Relaxed structures: Imma MgB7(011) on I4/mmm Ba2ZnN2(110)

1 cell of MgB7(011) on 1 of Ba2ZnN2(110), with [100] along [1-10]; the film is strained by −1.5% and −2.1% in the plane and +0.9% along its normal. The learned potential PET-MAD placed the film on the substrate, for up to three pairs of terminations. DFT then relaxed up to 6 Å on each side of the interface, with the rest of the substrate held and the rest of the film rigid, and the same atoms of each slab alone.

The interface (84 B, 16 Ba, 12 Mg, 16 N and 8 Zn atoms), relaxed in r2SCAN+rVV10:
136
Lattice="5.863 0 0 -2.9315 6.4571 0 0 0 53.76" pbc="T T F"
Ba 0 2.092 6.61
Ba 2.933 4.366 6.61
Zn -0.01 6.453 6.637
N 2.927 1.811 6.75
N -0.024 4.637 6.753
Zn 5.858 0 9.434
N -0.006 1.819 9.427
N 2.921 4.638 9.428
Ba 2.93 2.002 9.522
Ba -0.003 4.459 9.524
Zn 2.931 0 12.441
N 2.932 1.824 12.441
Ba 0 2.006 12.441
Ba 2.931 4.451 12.441
N 0 4.633 12.441
Zn 0 0 15.372
N 0 1.824 15.372
Ba 2.931 2.006 15.372
Ba 0 4.451 15.372
N 2.932 4.633 15.372
Zn 2.931 0 18.304
N 2.932 1.824 18.304
Ba 0 2.006 18.304
Ba 2.931 4.451 18.304
N 0 4.633 18.304
Zn 0 0 21.235
N 0 1.824 21.235
Ba 2.931 2.006 21.235
Ba 0 4.451 21.235
N 2.932 4.633 21.235
N 2.918 1.633 24
Ba -0.042 1.914 24.011
Zn 0.017 6.274 24.112
N 0.04 4.454 24.228
Ba 2.945 4.386 24.297
Ba 2.615 1.748 26.789
N 3.035 4.164 27.062
Zn 2.983 6.083 27.332
Ba 0.02 4.593 27.38
N 4.282 0.508 28.14
B 4.373 1.554 29.245
Mg 3.071 3.982 29.275
B 1.978 6.225 29.296
B -2.032 6.326 29.291
B 1.29 1.572 29.387
B -0.058 2.558 29.597
B 2.847 1.773 30.106
B -0.053 0.943 30.266
B 0.865 5.435 30.397
B -0.956 5.485 30.385
B -0.072 3.951 30.612
B 2.905 0.268 31.186
B -1.502 4.372 31.63
B 1.391 4.351 31.642
Mg 4.355 2.009 31.717
B 2.874 3.532 31.658
Mg 1.402 2.006 31.752
B -0.051 0.473 32.037
B -1.496 6.083 32.036
B 1.401 6.066 32.04
B -0.06 3.682 32.45
B -0.046 6.448 33.041
B -0.964 4.947 33.291
B 0.858 4.94 33.295
B -0.058 2.144 33.355
B 2.882 2.949 33.381
B 2.878 1.298 34.133
Mg 5.809 0.072 34.278
B 1.418 2.346 34.251
B 4.337 2.346 34.251
B 1.957 4.094 34.402
B 3.799 4.094 34.402
B 1.957 1.442 35.677
B 3.799 1.442 35.677
B 1.418 3.19 35.828
B 4.338 3.19 35.828
Mg -0.053 5.462 35.8
B 2.878 4.238 35.946
B 2.878 2.576 36.7
B -0.054 3.364 36.708
B 0.861 0.609 36.806
B 4.894 0.609 36.806
B 2.878 5.56 37.047
B -0.054 1.868 37.656
B -0.054 5.092 38.101
B -1.535 5.942 38.054
B 1.427 5.942 38.054
Mg -1.52 3.566 38.263
Mg 1.412 3.566 38.263
B 2.878 2.04 38.424
B 1.397 1.19 38.471
B 4.358 1.19 38.471
B 2.878 5.264 38.869
B -0.054 1.572 39.478
B 0.861 0.065 39.719
B 4.895 0.065 39.719
B 2.878 3.768 39.817
B -0.054 4.556 39.825
B -0.054 2.894 40.579
Mg 2.877 1.668 40.725
B -1.514 3.942 40.697
B 1.406 3.943 40.698
B -0.975 5.69 40.848
B 0.868 5.69 40.848
B -0.975 3.038 42.123
B 0.868 3.038 42.124
Mg -0.053 0.601 42.246
B -1.514 4.786 42.275
B 1.406 4.786 42.275
B -0.054 5.834 42.392
B -0.053 4.185 43.122
B 1.973 2.179 43.231
B 3.786 2.179 43.232
B 2.877 5.017 43.206
B 2.879 0.664 43.512
B 2.879 3.457 44.068
B -0.053 0.165 44.452
B 1.428 1.046 44.508
B 4.329 1.045 44.509
B -0.052 3.459 44.692
Mg -1.488 5.099 44.835
Mg 1.379 5.101 44.834
B 1.455 2.753 44.88
B 4.305 2.752 44.882
B 2.878 0.425 45.351
B 2.879 3.193 45.919
B 1.976 1.681 46.174
B 3.781 1.682 46.175
B 2.879 6.207 46.228
B -0.054 5.575 46.656
B 2.876 4.599 46.885
Mg -0.034 3.14 47.029
B -1.639 5.595 47.148
B 1.532 5.592 47.149
B 0.793 0.899 47.188
B 4.966 0.902 47.184

The strained slab of Imma MgB7(011) alone (84 B and 12 Mg atoms), relaxed in r2SCAN+rVV10:
96
Lattice="5.863 0 0 -2.9315 6.4571 0 0 0 32" pbc="T T F"
B 4.478 1.445 7.027
B 1.251 1.462 7.03
B -2.166 6.14 7.029
B 2.032 6.144 7.021
Mg 2.848 3.958 7.194
B -0.066 2.478 7.404
B 2.864 1.486 7.461
B -0.065 0.833 8.024
B -0.971 5.407 8.059
B 0.841 5.407 8.06
B -0.068 3.903 8.357
B 2.867 0.217 8.864
Mg 1.417 2.023 9.387
Mg 4.314 2.024 9.382
B -1.491 4.359 9.368
B 1.356 4.359 9.369
B 2.864 3.638 9.553
B -1.521 6.079 9.737
B 1.389 6.079 9.738
B -0.067 0.491 9.8
B -0.067 3.668 10.195
B -0.066 6.455 10.75
B -0.974 4.944 11.017
B 0.841 4.944 11.017
B -0.067 2.123 11.058
B 2.865 2.924 11.139
B 2.865 1.29 11.867
Mg 5.795 0.063 12.013
B 1.405 2.338 11.985
B 4.324 2.338 11.985
B 1.944 4.086 12.136
B 3.786 4.086 12.136
B 1.944 1.434 13.411
B 3.786 1.434 13.412
Mg -0.067 5.454 13.534
B 1.405 3.182 13.562
B 4.324 3.182 13.562
B 2.865 4.23 13.68
B 2.865 2.568 14.434
B -0.067 3.355 14.443
B 0.848 0.601 14.54
B 4.881 0.601 14.54
B 2.865 5.552 14.781
B -0.067 1.86 15.39
B -0.067 5.084 15.835
B -1.548 5.934 15.788
B 1.414 5.934 15.788
Mg -1.533 3.558 15.997
Mg 1.399 3.558 15.997
B 1.384 1.181 16.205
B 4.345 1.181 16.205
B 2.865 2.031 16.158
B 2.865 5.255 16.604
B -0.067 1.563 17.212
B 0.848 0.057 17.453
B 4.882 0.057 17.453
B 2.865 3.76 17.552
B -0.067 4.548 17.559
B -0.067 2.886 18.313
B -1.527 3.934 18.432
B 1.393 3.934 18.432
Mg 2.864 1.659 18.459
B -0.988 5.682 18.582
B 0.855 5.682 18.582
B -0.988 3.03 19.858
B 0.855 3.03 19.858
Mg -0.066 0.593 19.98
B -1.527 4.778 20.009
B 1.393 4.778 20.009
B -0.067 5.826 20.127
B -0.066 4.177 20.856
B 2.864 5.009 20.94
B 1.96 2.171 20.965
B 3.773 2.171 20.966
B 2.866 0.655 21.246
B 2.866 3.449 21.802
B -0.066 0.156 22.186
B 1.414 1.038 22.242
B 4.316 1.037 22.243
B -0.065 3.451 22.426
B 1.442 2.745 22.614
B 4.292 2.744 22.617
Mg -1.501 5.091 22.569
Mg 1.366 5.093 22.569
B 2.865 0.417 23.085
B 2.866 3.185 23.653
B 1.963 1.673 23.908
B 3.768 1.674 23.909
B 2.866 6.199 23.962
B -0.067 5.567 24.39
B 2.862 4.591 24.619
Mg -0.047 3.131 24.764
B 0.78 0.89 24.922
B 4.953 0.893 24.919
B -1.652 5.587 24.882
B 1.519 5.583 24.883
